Relaxed structures: Fm-3m Li2O(111) on F-43m BAs(111)B

4 cells of Li2O(111) on 4 of BAs(111)B, with [1-10] along [10-1]; the film is strained by +4.7% and +4.7% in the plane and −2.0% along its normal. The learned potential PET-MAD placed the film on the substrate, for up to three pairs of terminations. DFT then relaxed up to 6 Å on each side of the interface, with the rest of the substrate held and the rest of the film rigid, and the same atoms of each slab alone.

The interface (32 As, 32 B, 56 Li and 28 O atoms), relaxed in r2SCAN+rVV10:
148
Lattice="6.7606 0 0 -3.3803 5.8548 0 0 0 51.84" pbc="T T F"
B 1.694 1.057 6.588
B 0.07 3.866 6.587
B 3.316 3.871 6.589
As -0.113 1.885 6.73
As 3.495 1.893 6.728
As 1.692 5.016 6.729
As -1.687 4.883 6.79
B -0.004 1.949 8.878
B 3.39 1.949 8.879
B -1.687 4.881 8.935
B 1.693 4.89 8.877
As -0.001 0.005 9.584
As 3.387 0.005 9.584
As -1.688 2.926 9.584
As 1.693 2.931 9.57
B 0 0 11.641
B 3.38 0 11.641
B -1.69 2.927 11.641
B 1.69 2.927 11.641
As 1.69 0.976 12.331
As 5.07 0.976 12.331
As 0 3.903 12.331
As 3.38 3.903 12.331
B 1.69 0.976 14.401
B 5.07 0.976 14.401
B 0 3.903 14.401
B 3.38 3.903 14.401
As 0 1.952 15.091
As 3.38 1.952 15.091
As -1.69 4.879 15.091
As 1.69 4.879 15.091
B 0 1.952 17.161
B 3.38 1.952 17.161
B -1.69 4.879 17.161
B 1.69 4.879 17.161
As 0 0 17.851
As 3.38 0 17.851
As -1.69 2.927 17.851
As 1.69 2.927 17.851
B 0 0 19.921
B 3.38 0 19.921
B -1.69 2.927 19.921
B 1.69 2.927 19.921
As 1.69 0.976 20.611
As 5.07 0.976 20.611
As 0 3.903 20.611
As 3.38 3.903 20.611
B 1.689 0.973 22.682
B 5.07 0.98 22.705
B -0.001 3.897 22.663
B 3.378 3.896 22.663
As -1.693 4.861 23.339
As 0.011 1.963 23.384
As 3.368 1.962 23.382
As 1.688 4.861 23.353
B -1.695 4.816 25.372
B 1.685 4.886 25.404
B -0.015 1.96 25.462
B 3.393 1.958 25.458
As -3.353 5.844 26.092
As -0.041 5.843 26.091
As 1.693 2.925 26.206
As 5.068 2.888 26.246
Li 1.677 5.243 27.683
Li -1.712 4.864 27.776
Li 3.279 0.942 28.434
Li 0.015 1.013 28.419
B 1.703 2.938 28.466
O 0.512 2.862 29.149
O 2.89 2.824 29.155
O 5.049 0.231 29.285
O -1.701 5.797 29.366
Li 4.971 2.108 29.593
Li 0.07 4.906 29.788
Li 3.286 4.94 29.786
Li 1.671 1.619 30.119
Li 5.047 0.126 31.139
Li 0.039 2.924 31.201
Li 3.277 2.938 31.22
Li -1.708 5.601 31.215
O 5.035 2.025 31.742
O -0.006 4.826 31.808
O 3.335 4.834 31.807
O 1.662 1.914 31.898
Li 0.015 0.94 32.464
Li 3.316 0.943 32.463
Li -1.715 3.821 32.489
Li 1.657 3.938 32.479
Li 1.663 1.927 33.761
Li 5.043 1.927 33.761
Li -0.028 4.854 33.761
Li 3.353 4.854 33.761
O -0.028 0.951 34.407
O 3.353 0.951 34.407
O -1.718 3.878 34.407
O 1.663 3.878 34.407
Li -0.028 2.903 35.053
Li 3.353 2.903 35.053
Li -1.718 5.83 35.053
Li 1.663 5.83 35.053
Li -0.028 0.951 36.344
Li 3.353 0.951 36.344
Li -1.718 3.878 36.344
Li 1.663 3.878 36.344
O -0.028 2.903 36.99
O 3.353 2.903 36.99
O -1.718 5.83 36.99
O 1.663 5.83 36.99
Li 1.663 1.927 37.636
Li 5.043 1.927 37.636
Li -0.028 4.854 37.636
Li 3.353 4.854 37.636
Li -0.028 2.903 38.928
Li 3.353 2.903 38.928
Li -1.718 5.83 38.928
Li 1.663 5.83 38.928
O 1.663 1.927 39.573
O 5.043 1.927 39.573
O -0.028 4.854 39.573
O 3.353 4.854 39.573
Li -0.028 0.951 40.219
Li 3.353 0.951 40.219
Li -1.718 3.878 40.219
Li 1.663 3.878 40.219
Li 1.664 1.925 41.5
Li 5.044 1.925 41.5
Li -0.026 4.853 41.5
Li 3.354 4.853 41.5
O -0.024 0.952 42.138
O 3.356 0.952 42.138
O -1.714 3.88 42.138
O 1.666 3.88 42.138
Li -0.028 2.9 42.776
Li 3.352 2.9 42.776
Li -1.718 5.828 42.776
Li 1.662 5.828 42.776
Li -0.024 0.953 44.062
Li 3.356 0.953 44.062
Li -1.714 3.88 44.062
Li 1.666 3.88 44.062
O -0.029 2.9 44.706
O 3.352 2.9 44.706
O -1.719 5.828 44.706
O 1.662 5.828 44.706
Li 1.662 1.925 45.301
Li 5.043 1.925 45.301
Li -0.028 4.852 45.301
Li 3.352 4.852 45.301

The strained slab of Fm-3m Li2O(111) alone (56 Li and 28 O atoms), relaxed in r2SCAN+rVV10:
84
Lattice="6.7606 0 0 -3.3803 5.8548 0 0 0 30.24" pbc="T T F"
Li -0.033 0.941 6.791
Li 3.347 0.941 6.791
Li -1.723 3.868 6.791
Li 1.657 3.868 6.791
O -0.032 2.893 7.379
O 3.348 2.893 7.379
O -1.722 5.821 7.379
O 1.658 5.821 7.379
Li 1.658 1.917 8.028
Li 5.038 1.917 8.028
Li -0.033 4.845 8.028
Li 3.348 4.845 8.028
Li -0.033 2.893 9.32
Li 3.348 2.893 9.32
Li -1.723 5.82 9.32
Li 1.657 5.82 9.32
O 1.658 1.917 9.961
O 5.038 1.917 9.961
O -0.032 4.845 9.961
O 3.348 4.845 9.961
Li -0.033 0.942 10.602
Li 3.347 0.942 10.602
Li -1.723 3.869 10.602
Li 1.657 3.869 10.602
Li 1.657 1.918 11.89
Li 5.038 1.918 11.89
Li -0.033 4.845 11.89
Li 3.347 4.845 11.89
O -0.033 0.942 12.536
O 3.348 0.942 12.536
O -1.723 3.869 12.536
O 1.657 3.869 12.536
Li -0.033 2.893 13.181
Li 3.348 2.893 13.181
Li -1.723 5.821 13.181
Li 1.657 5.821 13.181
Li -0.033 0.942 14.473
Li 3.348 0.942 14.473
Li -1.723 3.869 14.473
Li 1.657 3.869 14.473
O -0.033 2.893 15.119
O 3.348 2.893 15.119
O -1.723 5.821 15.119
O 1.657 5.821 15.119
Li 1.657 1.918 15.764
Li 5.038 1.918 15.764
Li -0.033 4.845 15.764
Li 3.347 4.845 15.764
Li -0.033 2.893 17.056
Li 3.348 2.893 17.056
Li -1.723 5.821 17.056
Li 1.657 5.821 17.056
O 1.657 1.918 17.702
O 5.038 1.918 17.702
O -0.033 4.845 17.702
O 3.347 4.845 17.702
Li -0.033 0.942 18.348
Li 3.348 0.942 18.348
Li -1.723 3.869 18.348
Li 1.657 3.869 18.348
Li 1.659 1.916 19.629
Li 5.039 1.916 19.629
Li -0.032 4.843 19.629
Li 3.349 4.843 19.629
O -0.029 0.943 20.266
O 3.351 0.943 20.266
O -1.719 3.87 20.266
O 1.661 3.87 20.266
Li -0.034 2.891 20.905
Li 3.347 2.891 20.905
Li -1.724 5.818 20.905
Li 1.657 5.818 20.905
Li -0.029 0.943 22.191
Li 3.351 0.943 22.191
Li -1.72 3.871 22.191
Li 1.661 3.871 22.191
O -0.034 2.891 22.834
O 3.347 2.891 22.834
O -1.724 5.818 22.834
O 1.656 5.818 22.834
Li 1.657 1.916 23.429
Li 5.037 1.916 23.429
Li -0.033 4.843 23.429
Li 3.347 4.843 23.429
